Relaxed structures from a DFT study of the reaction HCOOH* → CHOH* + O* on Mo(110) precovered with 1.7 PhEt per nm²

They can include metastable forms and reference structures, such as a clean host or a free molecule. Learned potentials proposed many of the starting structures, and made any amorphous part.

A slab (C24H30Mo100), relaxed in rev-vdW-DF2 with the first 50 atoms held:
154
Lattice="13.6343 0 0 -4.5448 12.8545 0 0 0 25" pbc="T T F"
Mo 0 0 6
Mo 2.727 0 6
Mo 5.454 0 6
Mo 8.181 0 6
Mo 10.907 0 6
Mo -0.909 2.571 6
Mo 1.818 2.571 6
Mo 4.545 2.571 6
Mo 7.272 2.571 6
Mo 9.998 2.571 6
Mo -1.818 5.142 6
Mo 0.909 5.142 6
Mo 3.636 5.142 6
Mo 6.363 5.142 6
Mo 9.089 5.142 6
Mo -2.727 7.713 6
Mo 0 7.713 6
Mo 2.727 7.713 6
Mo 5.454 7.713 6
Mo 8.181 7.713 6
Mo -3.636 10.284 6
Mo -0.909 10.284 6
Mo 1.818 10.284 6
Mo 4.545 10.284 6
Mo 7.272 10.284 6
Mo 0.909 1.286 8.226
Mo 3.636 1.286 8.226
Mo 6.363 1.286 8.226
Mo 9.089 1.286 8.226
Mo 11.816 1.286 8.226
Mo 0 3.856 8.226
Mo 2.727 3.856 8.226
Mo 5.454 3.856 8.226
Mo 8.181 3.856 8.226
Mo 10.907 3.856 8.226
Mo -0.909 6.427 8.226
Mo 1.818 6.427 8.226
Mo 4.545 6.427 8.226
Mo 7.272 6.427 8.226
Mo 9.999 6.427 8.226
Mo -1.818 8.998 8.226
Mo 0.909 8.998 8.226
Mo 3.636 8.998 8.226
Mo 6.363 8.998 8.226
Mo 9.089 8.998 8.226
Mo -2.727 11.569 8.226
Mo 0 11.569 8.226
Mo 2.727 11.569 8.226
Mo 5.454 11.569 8.226
Mo 8.181 11.569 8.226
Mo 4.56 2.576 10.448
Mo 7.275 2.555 10.45
Mo 0.913 5.128 10.439
Mo 9.093 5.132 10.435
Mo -2.708 7.717 10.449
Mo 2.729 7.702 10.437
Mo 4.551 10.282 10.432
Mo -1.812 12.849 10.444
Mo 5.45 0.015 10.457
Mo 1.837 2.561 10.471
Mo 9.985 2.572 10.461
Mo 12.709 2.585 10.456
Mo 3.624 5.141 10.459
Mo 6.356 5.143 10.477
Mo -1.821 5.157 10.464
Mo 0.012 7.695 10.468
Mo 5.44 7.727 10.452
Mo 8.197 7.704 10.462
Mo -0.929 10.284 10.454
Mo 1.814 10.285 10.475
Mo 7.276 10.276 10.459
Mo 9.993 10.271 10.451
Mo -4.532 12.851 10.463
Mo 3.645 12.851 10.466
Mo 6.371 12.85 10.45
Mo 11.834 1.245 12.599
Mo 0.855 1.31 12.607
Mo 6.379 1.275 12.589
Mo 9.123 1.271 12.59
Mo 0.024 3.845 12.573
Mo 2.744 3.844 12.585
Mo 5.461 3.833 12.566
Mo -0.887 6.4 12.593
Mo 7.26 6.46 12.579
Mo -1.804 8.984 12.572
Mo 0.895 9.017 12.576
Mo 6.382 8.994 12.589
Mo 9.089 9.014 12.586
Mo 2.765 11.574 12.575
Mo 5.466 11.562 12.583
Mo 8.172 11.566 12.59
Mo 3.632 1.267 12.695
Mo 8.211 3.84 12.686
Mo 10.945 3.829 12.744
Mo 1.844 6.425 12.691
Mo 10.002 6.418 12.683
Mo 3.65 8.983 12.69
Mo 0.042 11.543 12.746
Mo -2.711 11.573 12.688
Mo 4.575 6.395 12.751
C 2.05 0.468 14.586
C 8.456 5.7 14.578
C 2.103 8.303 14.59
C 4.5 0.271 14.81
H 1.159 1.09 14.848
C 10.897 5.475 14.808
H 7.577 6.338 14.835
C 4.542 8.058 14.842
H 1.22 8.935 14.844
C 3.337 1.134 14.86
C 9.44 3.451 14.919
C 10.768 4.027 14.935
C 8.273 4.273 14.869
C 3.073 6.045 14.912
C 9.747 6.352 14.856
C 4.407 6.611 14.943
C 1.911 6.877 14.871
C 3.4 8.938 14.87
C -1.487 11.089 14.889
C -0.161 11.676 14.93
C -2.663 11.9 14.878
H -1.78 5.902 15.144
H 5.449 0.703 15.163
H 5.502 8.483 15.17
H -1.577 10.048 15.225
H 2.782 10.98 15.199
H 9.339 2.419 15.271
H 7.349 3.925 15.337
H 2.962 5.022 15.275
H 0.989 6.537 15.349
H 9.043 8.337 15.303
H -3.589 11.534 15.325
H 11.577 3.464 15.406
H 5.2 6.043 15.437
H 0.632 11.132 15.446
H 2.516 3.004 15.481
H 4.286 2.905 15.621
H -2.856 8.085 15.571
H 4.477 10.655 15.564
C 9.788 7.61 15.693
C 3.463 10.228 15.656
C 3.35 2.337 15.775
C 3.096 10.038 17.134
C 9.51 7.34 17.178
H 2.074 9.643 17.243
C 3.2 1.949 17.253
H 8.513 6.897 17.317
H 2.262 1.4 17.421
H 4.031 1.302 17.573
H 10.251 6.639 17.592
H 3.783 9.326 17.616
H 3.152 10.992 17.68
H 9.554 8.271 17.763
H 3.194 2.841 17.898
